Relaxed structures from a DFT study of these cases:
- a 2-atom Rh cluster on monolayer h-BN
- a single Rh adatom on monolayer h-BN
- a 3-atom Rh cluster on monolayer h-BN
- a 4-atom Rh cluster on monolayer h-BN
- a 5-atom Rh cluster on monolayer h-BN
- a 6-atom Rh cluster on monolayer h-BN

They can include metastable forms and reference structures, such as a clean host or a free molecule. Learned potentials proposed many of the starting structures, and made any amorphous part.

A slab (B25N25Rh4, net moment 2 μB), relaxed in rev-vdW-DF2:
54
Lattice="12.5465 0 0 6.2732 10.8656 0 0 0 18.5725" pbc="T T F"
B 2.511 0.002 1.943
B 5.017 0.002 1.943
N 3.764 0.724 1.932
B 3.764 2.171 1.943
B 0.008 0.004 1.997
B 7.52 0.004 1.996
N 1.258 0.727 1.955
N 6.27 0.727 1.955
N 8.777 0.731 2.025
N 11.298 0.731 2.026
B 1.255 2.173 1.965
B 6.273 2.173 1.964
B 8.781 2.178 2.012
B 11.294 2.178 2.013
N 2.509 2.893 1.953
N 5.019 2.893 1.952
N 7.527 2.897 1.992
N 10.037 2.898 2.019
N 12.547 2.897 1.993
B 2.51 4.338 1.99
B 5.018 4.337 1.989
B 7.53 4.343 2.007
B 10.037 4.346 2.016
B 12.544 4.343 2.009
N 3.764 5.053 2.008
N 6.276 5.061 2.014
N 8.783 5.07 2.015
N 11.291 5.07 2.016
N 13.798 5.061 2.017
B 6.293 6.508 2.045
B 8.787 6.519 2.007
B 11.287 6.519 2.008
B 13.781 6.508 2.049
N 5.032 7.236 2.044
N 7.538 7.246 2.014
N 10.037 7.245 1.989
N 12.537 7.246 2.017
B 7.536 8.697 1.99
B 10.037 8.694 1.961
B 12.539 8.697 1.991
N 6.289 9.426 2.013
N 8.786 9.419 1.951
N 11.288 9.419 1.951
N 13.786 9.426 2.013
B 10.037 0.023 2.064
N 15.042 7.236 2.052
N 16.31 9.431 2.088
B 3.765 6.497 2.154
B 5.041 8.702 2.164
B 15.033 8.703 2.165
Rh 5.019 7.248 4.247
Rh 15.047 7.248 4.254
Rh 16.313 9.45 4.293
Rh 16.306 7.978 6.219

A slab (B25N25Rh5, net moment 7 μB), relaxed in r2SCAN+rVV10:
55
Lattice="12.4975 0 0 6.2488 10.8232 0 0 0 18.5" pbc="T T F"
B 11.247 6.496 1.926
N 10.002 7.216 1.909
N 12.493 7.218 1.923
B 7.507 8.66 1.946
B 10.001 8.656 1.9
B 12.497 8.658 1.928
N 8.752 9.378 1.9
N 11.25 9.376 1.906
B 8.75 10.814 1.937
B 11.248 10.813 1.949
B 0.001 -0.001 1.989
B 9.997 0.004 2.018
N 1.25 0.712 1.972
N 3.751 0.704 1.955
N 6.251 0.712 1.998
N 8.748 0.721 2.015
N 11.248 0.722 2.016
B 8.755 2.161 2.024
B 11.244 2.164 2.015
B 13.729 2.153 2.016
N 2.49 2.878 1.96
N 7.508 2.88 2.042
N 9.998 2.887 2.014
N 12.488 2.889 2.01
B 10.002 4.33 1.992
B 12.49 4.334 1.985
N 3.745 5.054 2.042
N 8.758 5.054 2.009
N 11.245 5.053 1.954
N 13.732 5.06 1.997
B 8.755 6.499 1.962
B 13.738 6.498 1.975
N 4.996 7.231 1.986
N 7.515 7.224 1.979
N 14.983 7.224 2.011
B 14.99 8.662 1.996
B 17.496 8.681 2.014
N 6.256 9.385 1.974
N 13.745 9.381 1.961
N 16.24 9.387 2.017
B 13.749 10.819 1.991
B 3.743 2.14 2.095
B 6.264 2.151 2.058
N 5.007 2.873 2.056
B 5.001 4.328 2.147
B 7.518 4.323 2.073
B 14.974 4.331 2.114
N 6.264 5.049 2.087
B 16.232 6.51 2.108
B 6.264 6.516 2.151
Rh 2.438 2.828 4.094
Rh 5.184 7.215 4.12
Rh 3.829 5.01 4.328
Rh 5.008 2.726 4.358
Rh 6.393 4.96 4.386

A slab (B25N25Rh5, net moment 7 μB), relaxed in r2SCAN+rVV10:
55
Lattice="12.4975 0 0 6.2488 10.8232 0 0 0 18.5" pbc="T T F"
B 5 -0.001 1.949
N 6.249 0.713 1.943
N 3.748 5.052 1.935
B 3.749 6.495 1.91
B 6.24 6.499 1.939
N 4.996 7.218 1.9
N 15.002 7.216 1.902
B 4.998 8.658 1.911
B 12.507 8.659 1.933
B 15.001 8.656 1.892
N 6.247 9.38 1.937
N 11.254 9.384 1.945
N 13.752 9.377 1.884
N 16.249 9.376 1.902
B 13.752 10.814 1.93
B 2.498 0.004 1.976
N 1.25 0.721 1.994
N 3.749 0.722 1.967
N 8.75 0.702 1.989
N 11.251 0.711 2.023
B 1.255 2.162 2.019
B 3.745 2.164 1.975
B 6.228 2.153 1.983
N 2.5 2.886 1.992
N 4.99 2.888 1.969
N 7.482 2.881 1.996
B 2.503 4.329 1.982
B 4.992 4.333 1.953
N 6.236 5.058 1.966
N 13.759 5.053 2.023
B 13.755 6.498 1.97
N 7.486 7.223 1.97
N 9.993 7.232 2.01
N 12.516 7.224 1.993
B 7.492 8.663 1.956
B 9.998 8.682 1.984
N 8.743 9.387 1.971
B 6.25 10.82 1.983
B 16.246 10.815 1.969
B 11.263 2.15 2.118
N 12.508 2.88 2.078
B 7.474 4.335 2.08
B 12.519 4.323 2.12
N 8.739 5.057 2.05
B 8.73 6.512 2.083
B 8.734 2.137 2.199
N 10.009 2.869 2.183
N 11.268 5.05 2.186
B 11.266 6.52 2.21
B 9.994 4.331 2.274
Rh 7.633 2.711 4.137
Rh 10.243 7.171 4.149
Rh 8.945 4.939 4.306
Rh 10.167 2.704 4.481
Rh 11.492 4.966 4.477

A slab (B25N25Rh5, net moment 7 μB), relaxed in r2SCAN+rVV10:
55
Lattice="12.4975 0 0 6.2488 10.8232 0 0 0 18.5" pbc="T T F"
B 4.999 0 1.948
N 6.248 0.714 1.939
B 3.75 6.495 1.925
N 4.996 7.217 1.921
N 15.002 7.216 1.908
B 4.998 8.657 1.926
B 12.507 8.659 1.93
B 15.001 8.656 1.895
N 11.254 9.385 1.943
N 13.752 9.377 1.884
N 16.249 9.376 1.907
B 13.751 10.814 1.927
B 2.498 0.004 1.985
N 1.25 0.721 2.001
N 3.749 0.722 1.973
N 8.749 0.701 1.979
N 11.25 0.71 2.02
B 1.255 2.161 2.02
B 3.744 2.164 1.983
B 6.227 2.152 1.983
N 2.5 2.886 2.001
N 4.989 2.887 1.979
N 7.481 2.881 1.986
B 2.504 4.329 1.991
B 4.993 4.332 1.975
N 3.748 5.052 1.952
N 6.235 5.059 1.996
N 8.741 5.055 2.049
N 13.759 5.054 2.022
B 6.241 6.499 1.971
B 13.755 6.499 1.968
N 7.486 7.224 1.998
N 9.993 7.233 1.998
N 12.516 7.224 1.984
B 7.492 8.663 1.977
B 9.998 8.683 1.988
N 6.247 9.38 1.953
N 8.743 9.387 1.983
B 6.25 10.819 1.99
B 16.246 10.814 1.966
B 11.263 2.15 2.098
N 10.007 2.872 2.127
N 12.508 2.88 2.06
B 7.475 4.333 2.097
B 12.518 4.323 2.099
N 11.265 5.05 2.129
B 8.733 6.511 2.098
B 8.735 2.138 2.174
B 9.998 4.329 2.207
B 11.264 6.519 2.182
Rh 7.632 2.714 4.123
Rh 10.235 7.176 4.134
Rh 8.943 4.939 4.317
Rh 10.18 2.702 4.419
Rh 11.499 4.965 4.417

A slab (B25N25Rh5, net moment 7 μB), relaxed in r2SCAN+rVV10:
55
Lattice="12.4975 0 0 6.2488 10.8232 0 0 0 18.5" pbc="T T F"
N 6.251 0.704 1.947
N 13.744 5.053 1.935
B 13.747 6.495 1.914
N 12.501 7.217 1.904
N 14.993 7.218 1.918
B 12.5 8.657 1.897
B 14.997 8.657 1.925
N 11.252 9.378 1.904
N 13.749 9.376 1.9
B 11.248 10.815 1.936
B 13.749 10.813 1.937
B 2.499 0 1.989
B 12.496 0.004 2.013
N 1.249 0.722 2.006
N 3.748 0.712 1.971
N 8.751 0.713 1.979
N 11.248 0.721 2.002
B 3.731 2.152 2.011
B 8.764 2.151 2.034
B 11.254 2.162 2.006
B 13.743 2.165 1.997
N 2.489 2.889 1.991
N 4.99 2.875 1.959
N 7.507 2.874 2.036
N 10.007 2.88 2.023
N 12.497 2.887 1.995
B 12.5 4.33 1.975
B 14.99 4.335 1.967
N 3.733 5.06 1.989
N 11.257 5.054 2.003
B 11.255 6.5 1.964
B 16.237 6.497 1.977
N 4.985 7.223 2.031
N 10.016 7.225 1.997
B 7.497 8.683 2.044
B 10.007 8.66 1.959
B 17.491 8.661 2.009
N 6.243 9.388 2.03
N 8.754 9.385 1.99
N 16.245 9.38 1.962
B 16.25 10.819 1.981
B 6.245 2.14 2.074
B 4.974 4.328 2.14
B 10.017 4.324 2.068
N 8.764 5.048 2.104
N 6.245 5.055 2.066
B 6.231 6.508 2.132
N 7.493 7.234 2.052
B 7.502 4.328 2.152
B 8.767 6.517 2.204
Rh 4.856 2.945 4.092
Rh 7.816 7.178 4.178
Rh 7.415 2.71 4.332
Rh 8.906 4.869 4.395
Rh 6.348 5.053 4.353

A slab (B25N25Rh5, net moment 5 μB), relaxed in r2SCAN+rVV10:
55
Lattice="12.4975 0 0 6.2488 10.8232 0 0 0 18.5" pbc="T T F"
B 7.508 4.333 1.946
B 9.999 4.33 1.939
N 8.752 5.053 1.918
N 11.244 5.053 1.946
B 6.256 6.5 1.944
B 8.751 6.496 1.915
B 11.246 6.494 1.942
N 7.502 7.217 1.917
N 9.999 7.216 1.921
B 7.5 8.658 1.936
B 9.998 8.657 1.941
N 8.748 9.375 1.943
B 9.998 0 1.996
N 1.245 0.707 2.014
N 3.748 0.705 2.041
N 6.251 0.718 2.036
N 8.748 0.721 2
N 11.245 0.72 1.992
B 6.27 2.159 2.032
B 8.753 2.164 1.977
B 11.242 2.164 1.989
N 7.507 2.889 1.973
N 9.996 2.887 1.96
N 12.483 2.888 2.017
B 12.49 4.333 2.003
N 6.262 5.059 1.957
N 13.732 5.058 2.043
B 13.739 6.494 2.013
B 16.252 6.515 2.029
N 5.005 7.221 1.97
N 12.495 7.218 1.964
N 14.995 7.219 2.034
B 5.001 8.662 1.974
B 12.497 8.658 1.976
B 14.996 8.662 2.013
N 6.248 9.378 1.957
N 11.248 9.377 1.964
N 13.747 9.38 2.004
N 16.247 9.38 1.999
B 6.246 10.818 1.987
B 8.748 10.815 2
B 11.244 10.817 2.013
B 13.75 10.821 2.014
B 13.726 2.152 2.079
N 2.478 2.873 2.118
N 5.015 2.886 2.066
B 5.024 4.344 2.081
N 3.758 5.064 2.062
B 3.748 2.146 2.219
B 14.981 4.338 2.223
Rh 4.726 2.782 4.278
Rh 3.509 4.869 4.27
Rh 2.164 2.687 4.39
Rh 3.755 2.286 6.413
Rh 2.59 4.279 6.404

A slab (B25N25Rh5, net moment 7 μB), relaxed in PBEsol:
55
Lattice="12.5185 0 0 6.2592 10.8413 0 0 0 18.5311" pbc="T T F"
N 13.776 9.393 1.842
B 5.008 0 1.937
N 6.259 0.713 1.924
N 3.753 5.061 1.939
B 3.756 6.506 1.902
N 5.003 7.23 1.9
N 15.028 7.228 1.875
B 5.007 8.672 1.903
B 12.53 8.675 1.9
B 15.027 8.67 1.856
N 6.257 9.397 1.942
N 11.275 9.402 1.927
N 16.277 9.391 1.876
B 13.775 10.831 1.898
B 2.502 0.005 1.99
N 1.253 0.721 2.017
N 3.756 0.723 1.974
N 8.765 0.699 1.964
N 11.27 0.708 2.042
B 3.751 2.167 1.988
B 6.237 2.154 1.983
N 2.505 2.891 2.016
N 4.997 2.893 1.983
N 7.493 2.885 1.964
B 2.509 4.337 1.997
B 4.999 4.34 1.971
N 6.241 5.069 2.002
N 8.749 5.067 2.048
N 13.785 5.064 2.042
B 6.249 6.511 1.968
B 13.78 6.51 1.957
N 7.494 7.239 2.006
N 10.011 7.247 1.979
N 12.541 7.238 1.967
B 7.504 8.679 1.976
B 10.016 8.701 1.99
N 8.757 9.404 1.988
B 6.261 10.837 1.999
B 16.275 10.83 1.956
B 1.26 2.164 2.052
N 12.534 2.882 2.127
B 7.481 4.339 2.113
B 8.745 6.529 2.117
B 8.744 2.135 2.183
B 11.286 2.148 2.171
N 10.023 2.872 2.184
B 12.546 4.33 2.171
N 11.287 5.061 2.186
B 11.287 6.538 2.191
B 10.006 4.341 2.285
Rh 7.655 2.744 4.065
Rh 10.235 7.17 4.079
Rh 8.969 4.943 4.222
Rh 10.183 2.717 4.367
Rh 11.505 4.983 4.366

A slab (B25N25Rh5, net moment 7 μB), relaxed in rev-vdW-DF2:
55
Lattice="12.5465 0 0 6.2732 10.8656 0 0 0 18.5725" pbc="T T F"
B 5.019 -0.001 1.936
N 6.272 0.716 1.925
N 3.763 5.072 1.943
B 3.764 6.52 1.91
N 5.015 7.246 1.91
N 15.06 7.244 1.888
B 5.018 8.693 1.912
B 12.555 8.694 1.907
B 15.059 8.69 1.869
N 6.272 9.417 1.946
N 11.298 9.422 1.928
N 13.805 9.414 1.854
N 16.312 9.413 1.888
B 13.805 10.857 1.904
B 2.508 0.005 1.987
N 1.256 0.724 2.008
N 3.764 0.724 1.973
N 8.784 0.705 1.967
N 11.295 0.712 2.029
B 1.261 2.17 2.036
B 3.759 2.172 1.985
B 6.251 2.159 1.991
N 2.51 2.897 2.007
N 5.009 2.898 1.982
N 7.511 2.891 2.02
B 2.514 4.346 1.992
B 5.011 4.348 1.973
N 6.258 5.078 1.998
N 13.813 5.074 2.029
B 6.263 6.525 1.969
B 13.809 6.524 1.958
N 7.514 7.253 2.002
N 10.034 7.262 2.033
N 12.565 7.252 1.97
B 7.522 8.698 1.977
B 10.038 8.719 1.997
N 8.777 9.425 1.987
B 6.276 10.862 1.993
B 16.311 10.857 1.957
B 11.311 2.155 2.149
N 12.559 2.89 2.101
B 12.572 4.339 2.15
B 7.501 4.352 2.119
N 8.772 5.077 2.08
B 8.764 6.54 2.122
B 8.768 2.14 2.202
N 10.047 2.879 2.206
N 11.312 5.071 2.207
B 11.313 6.549 2.21
B 10.032 4.349 2.304
Rh 7.674 2.727 4.15
Rh 10.279 7.195 4.161
Rh 8.987 4.956 4.307
Rh 11.548 4.998 4.448
Rh 10.21 2.706 4.45

A slab (B25N25Rh5, net moment 5 μB), relaxed in PBEsol:
55
Lattice="12.5185 0 0 6.2592 10.8413 0 0 0 18.5311" pbc="T T F"
B 10.015 4.337 1.931
N 8.767 5.062 1.911
N 11.262 5.062 1.935
B 8.766 6.506 1.902
B 11.265 6.506 1.919
N 7.515 7.229 1.91
N 10.015 7.228 1.897
N 12.516 7.23 1.939
B 7.512 8.673 1.931
B 10.015 8.671 1.919
B 12.518 8.673 1.948
N 8.763 9.39 1.935
N 11.268 9.393 1.939
B 10.015 0 1.991
N 1.246 0.706 2.049
N 6.262 0.718 2.027
N 8.763 0.722 1.991
N 11.264 0.721 2.001
B 6.283 2.161 2.043
B 8.768 2.168 1.974
B 11.26 2.168 2.002
N 7.521 2.894 1.981
N 10.013 2.892 1.958
N 12.501 2.894 2.049
B 7.521 4.341 1.955
B 12.509 4.34 2.014
N 6.275 5.069 1.983
B 6.268 6.511 1.954
B 13.762 6.506 2.004
B 16.28 6.529 2.042
N 5.015 7.234 1.98
N 15.019 7.232 2.026
B 5.009 8.678 1.973
B 15.021 8.677 1.997
N 6.259 9.393 1.958
N 13.77 9.396 1.98
N 16.274 9.396 1.99
B 6.256 10.836 2.001
B 8.761 10.832 2.014
B 11.263 10.834 2.005
B 13.773 10.839 1.997
N 3.755 0.703 2.056
B 13.744 2.153 2.141
N 5.025 2.89 2.083
B 5.035 4.352 2.124
N 3.764 5.075 2.081
N 13.753 5.069 2.055
N 2.48 2.877 2.163
B 3.758 2.146 2.257
B 15.004 4.35 2.257
Rh 2.195 2.712 4.343
Rh 4.735 2.784 4.254
Rh 3.522 4.879 4.251
Rh 3.758 2.284 6.371
Rh 2.598 4.284 6.368

A slab (B25N25Rh5, net moment 5 μB), relaxed in rev-vdW-DF2:
55
Lattice="12.5465 0 0 6.2732 10.8656 0 0 0 18.5725" pbc="T T F"
B 10.038 4.347 1.945
N 8.786 5.072 1.926
N 11.288 5.073 1.949
B 8.785 6.521 1.921
B 11.29 6.52 1.941
N 7.531 7.245 1.925
N 10.038 7.244 1.923
B 7.529 8.693 1.943
B 10.037 8.691 1.941
N 8.783 9.412 1.948
B 10.037 0 2.001
N 1.25 0.709 2.03
N 3.763 0.709 2.047
N 6.276 0.72 2.033
N 8.783 0.724 2.003
N 11.289 0.723 2.002
B 6.295 2.166 2.044
B 8.787 2.172 1.982
B 11.286 2.173 1.999
N 7.536 2.9 1.983
N 10.035 2.898 1.967
N 12.531 2.901 2.032
B 7.537 4.35 1.957
B 12.539 4.35 2.01
N 6.286 5.078 1.974
N 13.787 5.078 2.048
B 6.281 6.525 1.956
B 13.794 6.52 2.01
B 16.316 6.542 2.042
N 5.025 7.249 1.981
N 12.545 7.246 1.961
N 15.053 7.248 2.032
B 5.02 8.697 1.98
B 12.546 8.692 1.971
B 15.055 8.696 2.01
N 6.273 9.415 1.965
N 11.293 9.414 1.96
N 13.801 9.417 1.999
N 16.31 9.417 2.002
B 6.27 10.861 1.998
B 8.782 10.857 2.008
B 11.289 10.859 2.011
B 13.804 10.863 2.011
B 13.777 2.159 2.11
N 5.034 2.897 2.091
B 5.044 4.361 2.105
N 3.772 5.085 2.088
B 3.765 2.152 2.236
N 2.488 2.885 2.155
B 15.039 4.357 2.238
Rh 4.738 2.779 4.31
Rh 3.513 4.889 4.305
Rh 2.174 2.7 4.404
Rh 3.757 2.272 6.443
Rh 2.58 4.295 6.438

A slab (B25N25Rh6, net moment 8 μB), relaxed in r2SCAN+rVV10:
56
Lattice="12.4975 0 0 6.2488 10.8232 0 0 0 18.5" pbc="T T F"
N 3.752 0.723 1.944
N 6.246 0.723 1.943
B 3.751 2.166 1.934
B 6.247 2.166 1.934
N 2.503 2.888 1.942
N 4.999 2.886 1.924
N 7.496 2.888 1.943
B 4.999 4.327 1.935
N 3.749 5.047 1.943
N 6.249 5.047 1.945
B 2.507 0.003 1.986
B 4.999 0 1.952
B 7.492 0.003 1.982
N 1.262 0.728 2.003
N 8.737 0.728 2.001
B 1.256 2.169 1.983
B 8.742 2.169 1.982
N 9.991 2.893 2.007
N 12.505 2.893 2.007
B 2.5 4.329 1.951
B 7.498 4.329 1.952
B 9.996 4.333 1.993
B 12.499 4.333 1.993
N 8.748 5.051 1.974
N 11.248 5.052 2
N 13.748 5.05 1.973
B 3.748 6.486 1.984
B 6.25 6.486 1.986
B 8.751 6.491 1.996
B 11.248 6.494 2
B 13.745 6.49 1.994
N 4.999 7.202 2.004
N 7.501 7.207 2.014
N 9.999 7.215 2.002
N 12.497 7.215 2
N 14.995 7.206 2.009
B 10.002 8.658 1.997
B 12.493 8.658 1.994
N 8.757 9.382 2.014
N 11.248 9.381 1.974
N 13.738 9.382 2.008
B 0.018 0.013 2.147
B 9.98 0.01 2.143
N 11.248 0.736 2.079
B 11.248 2.188 2.064
B 4.997 8.636 2.147
B 7.519 8.647 2.074
B 14.977 8.647 2.065
N 6.26 9.373 2.1
N 16.235 9.373 2.08
Rh 11.239 0.777 4.315
Rh 6.278 9.362 4.338
Rh 16.193 9.364 4.317
Rh 0.051 0.013 6.393
Rh 5.013 8.617 6.397
Rh 16.312 10.792 6.436

A slab (B25N25Rh6, net moment 6 μB), relaxed in r2SCAN+rVV10:
56
Lattice="12.4975 0 0 6.2488 10.8232 0 0 0 18.5" pbc="T T F"
N 8.734 9.373 1.614
B 5.008 0.006 1.863
B 7.5 0.002 1.949
N 3.759 0.725 1.867
N 6.255 0.725 1.904
B 6.252 2.165 1.948
B 6.231 6.48 1.943
B 16.239 6.49 1.941
N 4.988 7.209 1.875
N 7.497 7.201 1.913
B 7.508 8.664 1.852
B 9.983 8.684 1.911
B 17.476 8.65 1.946
N 6.236 9.386 1.914
N 11.254 9.387 1.867
B 8.764 10.798 1.92
B 9.994 0.004 2.023
N 8.749 0.725 2.004
B 3.754 2.161 1.959
B 8.751 2.166 2.044
N 5.001 2.884 1.952
N 7.502 2.885 2.002
B 2.501 4.329 2.045
B 4.996 4.324 1.967
B 7.5 4.324 2.019
N 3.748 5.048 1.975
N 6.247 5.042 1.967
B 13.747 6.495 2.045
N 14.993 7.215 1.977
B 12.496 8.664 1.959
B 14.99 8.659 1.969
N 13.746 9.383 1.954
N 16.238 9.383 1.973
B 12.49 0.005 2.102
N 1.267 0.716 2.122
N 11.242 0.727 2.092
B 1.259 2.171 2.131
B 11.249 2.167 2.139
N 2.504 2.886 2.051
N 10 2.887 2.119
B 10.001 4.329 2.135
B 12.501 4.331 2.15
N 8.751 5.043 2.086
N 13.748 5.051 2.094
B 8.75 6.485 2.095
B 11.257 6.498 2.127
N 10.003 7.233 2.115
N 12.499 7.219 2.05
N 12.503 2.885 2.168
N 11.25 5.055 2.165
Rh 7.497 7.271 4.19
Rh 6.287 9.35 4.188
Rh 8.333 10.66 4.247
Rh 9.645 8.401 4.252
Rh 6.946 8.344 6.31
Rh 8.951 9.509 6.291

A slab (B25N25Rh6, net moment 6 μB), relaxed in r2SCAN+rVV10:
56
Lattice="12.4975 0 0 6.2488 10.8232 0 0 0 18.5" pbc="T T F"
N 16.246 9.38 1.633
N 11.26 0.739 1.738
N 14.987 7.196 1.74
B 11.253 2.17 1.835
B 13.745 6.487 1.836
B 12.498 0.026 1.913
N 1.259 0.728 1.943
B 1.254 2.169 1.904
N 2.505 2.883 1.945
N 9.999 2.892 1.938
N 12.502 2.89 1.853
B 2.498 4.324 1.906
B 12.497 4.33 1.879
N 3.749 5.04 1.947
N 13.746 5.045 1.855
N 11.245 5.053 1.928
B 16.224 6.48 1.916
N 12.493 7.212 1.939
B 15.024 8.645 1.909
B 16.272 10.807 1.907
B 3.751 2.164 2.042
B 9.997 4.333 1.983
B 11.244 6.492 1.984
N 4.984 7.212 2.046
B 17.463 8.678 1.963
N 6.245 9.394 2.044
B 2.501 0.004 2.051
N 3.753 0.72 2.088
N 8.76 0.724 2.088
B 6.251 2.165 2.137
B 8.756 2.179 2.062
N 5.002 2.884 2.088
N 7.501 2.887 2.12
B 4.997 4.326 2.052
B 7.498 4.332 2.107
N 6.246 5.051 2.109
N 8.746 5.053 2.075
B 6.247 6.491 2.117
B 8.745 6.495 2.1
N 7.493 7.219 2.132
N 9.995 7.216 2.076
B 12.489 8.645 2.063
B 7.5 8.662 2.116
B 9.996 8.657 2.109
N 8.746 9.382 2.109
N 11.248 9.377 2.123
N 13.751 9.369 2.088
B 11.249 10.821 2.139
B 7.498 0 2.156
N 6.253 0.719 2.168
Rh 9.569 0.202 4.205
Rh 16.788 7.664 4.233
Rh 14.609 8.933 4.206
Rh 18.005 9.769 4.231
Rh 15.713 8.355 6.275
Rh 16.871 10.358 6.275

A slab (B25N25Rh6, net moment 4 μB), relaxed in r2SCAN+rVV10:
56
Lattice="12.4975 0 0 6.2488 10.8232 0 0 0 18.5" pbc="T T F"
N 11.252 9.382 1.643
N 1.232 0.736 1.937
N 11.247 0.724 1.922
B 11.248 2.165 1.91
B 13.742 2.17 1.928
N 10 2.886 1.929
N 12.495 2.886 1.902
B 10.006 0.002 1.979
B 12.49 0.007 1.953
N 3.74 0.74 2.013
N 8.77 0.731 1.995
B 3.746 2.178 1.991
B 8.758 2.168 1.979
N 2.496 2.889 1.961
N 4.994 2.896 1.993
N 7.505 2.891 2.023
B 2.502 4.327 1.979
B 4.997 4.333 1.993
B 7.498 4.332 2.009
B 9.996 4.322 1.969
B 12.497 4.32 1.952
N 6.248 5.048 2.002
N 8.747 5.045 2.003
N 11.246 5.031 1.98
N 13.749 5.041 1.99
N 3.749 5.052 1.99
B 3.756 6.492 2.006
B 6.246 6.488 2.001
B 8.735 6.483 2.015
N 5.001 7.215 2.011
N 7.491 7.201 1.995
N 9.987 7.202 2.037
N 15.011 7.214 2.023
B 10.04 8.665 2.017
B 17.494 8.656 2.018
N 6.24 9.384 2.014
N 8.74 9.386 2.014
N 16.252 9.381 2.024
B 11.229 10.788 2.039
B 2.48 0.023 2.075
N 6.255 0.728 2.063
B 6.244 2.186 2.067
B 11.239 6.467 2.11
B 13.768 6.484 2.076
N 12.499 7.205 2.055
B 7.483 8.643 2.065
B 12.471 8.693 2.05
B 15.013 8.652 2.053
N 13.766 9.377 2.094
B 7.527 0.011 2.152
Rh 8.289 9.59 4.038
Rh 6.704 0.934 4.105
Rh 12.538 6.766 4.1
Rh 10.383 8.188 4.209
Rh 12.662 9.242 4.21
Rh 10.635 10.697 4.237

A slab (B25N25Rh6, net moment 4 μB), relaxed in r2SCAN+rVV10:
56
Lattice="12.4975 0 0 6.2488 10.8232 0 0 0 18.5" pbc="T T F"
N 5.011 2.89 1.563
N 3.741 0.713 1.651
N 6.256 0.708 1.669
B 3.768 2.159 1.694
B 11.242 10.822 1.707
B 6.223 2.152 1.824
N 2.509 2.907 1.845
B 14.992 4.356 1.819
N 3.741 5.073 1.785
N 11.245 9.373 1.839
N 13.748 9.378 1.841
B 13.744 10.819 1.822
N 13.736 5.059 1.9
B 13.742 6.501 1.895
B 16.243 6.502 1.902
N 12.491 7.215 1.924
N 14.994 7.222 1.885
B 12.496 8.658 1.859
B 14.997 8.662 1.913
N 8.749 0.716 1.963
B 4.972 4.296 1.966
B 12.492 4.338 2.018
B 11.247 6.491 2.018
N 4.998 7.219 2.05
B 10.013 8.645 2.033
N 16.25 9.381 2.008
B 16.246 10.821 2.043
N 11.247 0.723 2.146
B 8.754 2.151 2.069
B 11.249 2.17 2.135
N 7.49 2.869 2.088
N 9.995 2.883 2.13
N 12.493 2.899 2.109
B 9.996 4.326 2.137
N 11.241 5.051 2.063
N 9.997 7.206 2.083
B 17.495 8.66 2.092
B 2.574 0.017 2.199
N 1.259 0.734 2.248
B 13.764 2.198 2.154
B 7.495 4.325 2.18
N 6.237 5.048 2.16
N 8.743 5.044 2.193
B 6.241 6.5 2.152
B 8.748 6.489 2.176
N 7.496 7.211 2.212
B 7.5 8.652 2.22
N 6.251 9.38 2.201
N 8.764 9.364 2.191
B 18.738 10.82 2.223
Rh 3.342 2.782 4.112
Rh 6.643 2.425 4.23
Rh 5.189 4.342 4.183
Rh 1.369 1.308 4.274
Rh 9.246 10.32 4.299
Rh 4.778 1.018 4.64

A slab (B25N25Rh6, net moment 4 μB), relaxed in r2SCAN+rVV10:
56
Lattice="12.4975 0 0 6.2488 10.8232 0 0 0 18.5" pbc="T T F"
N 5.001 2.893 1.612
N 3.741 0.715 1.686
N 6.253 0.711 1.746
B 4.994 0 1.755
B 3.766 2.158 1.753
B 6.222 2.16 1.888
N 2.505 2.903 1.917
B 14.994 4.353 1.915
N 3.744 5.067 1.893
B 13.746 6.5 1.947
N 12.496 7.216 1.945
N 14.996 7.221 1.943
B 12.498 8.658 1.885
B 14.997 8.662 1.948
N 11.248 9.374 1.851
N 13.749 9.378 1.879
B 13.743 10.82 1.863
N 8.747 0.718 1.972
B 8.75 2.158 2.04
B 4.988 4.301 1.974
B 12.492 4.337 2.025
N 11.244 5.052 2.04
N 13.74 5.058 1.962
B 11.251 6.491 2.006
B 16.245 6.502 1.96
N 5 7.219 2.047
N 10.001 7.205 2.048
B 10.018 8.643 2.012
N 16.248 9.381 2.018
B 16.242 10.822 2.035
N 11.243 0.723 2.11
B 11.243 2.169 2.097
N 7.497 2.88 2.055
N 9.995 2.885 2.08
N 12.487 2.898 2.087
B 7.5 4.33 2.095
B 9.997 4.328 2.083
N 6.248 5.05 2.078
N 8.748 5.048 2.11
B 6.245 6.492 2.097
B 8.75 6.489 2.109
N 7.498 7.21 2.141
B 17.495 8.658 2.079
N 8.763 9.359 2.146
B 2.562 0.009 2.179
N 1.251 0.73 2.217
B 13.749 2.193 2.155
B 7.496 8.647 2.169
N 6.25 9.377 2.157
B 18.731 10.817 2.191
Rh 3.186 2.636 4.166
Rh 1.218 1.151 4.266
Rh 6.453 2.315 4.288
Rh 9.06 10.108 4.269
Rh 4.996 4.184 4.355
Rh 4.626 0.864 4.699
